Relaxed surfaces of Rh2BeO4 (Pnma)

Miller indices refer to the conventional cell with roughly a = 10.1 Å, b = 5.9 Å, c = 4.6 Å. A slab's termination, or an adsorbate's site, needn't be the most stable one. Unless it was free, the lattice is the bulk crystal's, which may come from another functional.

A (310) slab (16 Be, 64 O and 32 Rh atoms), relaxed in r2SCAN:
112
Lattice="4.5795 0 0 0 20.2396 0 0 0 25.0821" pbc="T T F"
O 1.4 16.933 7.246
O 3.247 3.397 7.268
Rh 4.503 10.296 7.429
Rh 2.332 15.163 7.377
O 1.231 1.624 7.452
O 3.347 8.623 7.536
O 1.013 11.974 7.505
O 3.299 13.414 7.483
Rh 4.462 4.719 7.568
Be 4.542 17.27 7.583
O 3.747 18.57 7.557
O 1.126 6.414 7.67
Rh 0.189 0.153 7.808
Be 0.179 13.226 7.788
O 3.646 16.217 8.482
Rh 2.264 2.632 8.732
Be 2.547 9.24 8.749
O 1.079 14.239 8.672
Rh 4.523 7.53 8.846
O 0.947 9.291 8.78
Rh 2.374 17.773 8.796
Be 1.922 5.843 8.909
O 3.277 10.788 8.903
O 1.209 4.308 8.997
O 3.531 5.794 8.998
Rh 2.281 12.542 8.979
O 3.528 1.024 9.105
O 1.093 19.294 9.182
O 3.228 8.571 10.098
Rh 0.011 15.299 10.069
O 1.195 6.613 10.223
O 1.092 17.038 10.303
Rh 2.326 0.024 10.415
O 1.277 1.755 10.357
Be 4.291 1.801 10.375
O 3.501 3.237 10.427
Rh 4.539 10.094 10.366
O 3.38 13.605 10.386
O 3.347 18.519 10.44
Be 0.334 18.503 10.461
Rh 4.569 4.956 10.584
O 1.286 11.642 10.567
Rh 2.259 7.683 11.626
O 1.009 14.403 11.591
Be 2.586 14.391 11.617
O 3.593 1.012 11.654
O 3.367 15.866 11.669
O 1.086 19.293 11.719
O 1.19 9.425 11.841
Rh 4.571 12.651 11.758
Rh 2.286 2.54 11.907
Be 1.969 10.903 11.886
O 3.547 10.911 11.914
Rh 2.31 17.606 11.929
O 3.486 6.014 11.958
O 0.966 4.072 12.141
O 3.256 13.642 12.941
O 1.196 11.701 13.125
Rh 0.02 0.108 13.153
O 1.257 6.804 13.168
Be 4.259 6.812 13.196
O 3.479 8.29 13.241
Rh 4.576 15.174 13.175
Rh 2.281 5.064 13.324
O 1.077 1.848 13.413
O 1.303 16.702 13.428
O 3.376 18.661 13.363
Be 0.296 3.323 13.465
O 3.298 3.311 13.491
Rh 4.548 10.032 13.456
O 3.576 6.073 14.515
Rh 2.279 12.759 14.498
O 1.058 19.435 14.642
Be 2.624 19.451 14.622
O 1.09 4.109 14.696
Rh 2.249 7.621 14.716
O 1.211 14.477 14.655
Be 2.002 15.914 14.707
O 3.566 15.959 14.725
Rh 0.037 17.69 14.667
O 3.382 0.677 14.779
O 3.485 11.101 14.859
Rh 2.301 2.415 15.013
O 0.939 9.143 14.984
O 3.383 18.66 15.9
O 1.238 16.69 15.977
Rh 4.571 5.172 16.103
O 1.242 11.92 16.084
O 3.499 13.407 16.085
O 0.988 6.927 16.179
Rh 2.233 10.184 16.236
Be 4.212 11.871 16.173
O 3.237 8.424 16.302
Be 0.258 8.474 16.333
Rh 4.553 15.083 16.35
Rh 0.084 20.181 16.286
O 3.369 3.475 16.41
O 1.356 1.498 16.6
Be 2.469 4.489 17.294
Rh 2.479 17.562 17.274
O 3.416 11.301 17.412
Be 2.253 0.445 17.499
O 1.057 9.091 17.546
Rh 2.172 12.996 17.514
O 1.457 19.384 17.525
O 1.009 4.3 17.599
O 3.303 5.741 17.577
O 3.52 16.091 17.63
Rh 0.042 2.551 17.705
Rh 2.214 7.418 17.654
O 3.69 0.781 17.836
O 0.957 14.318 17.814
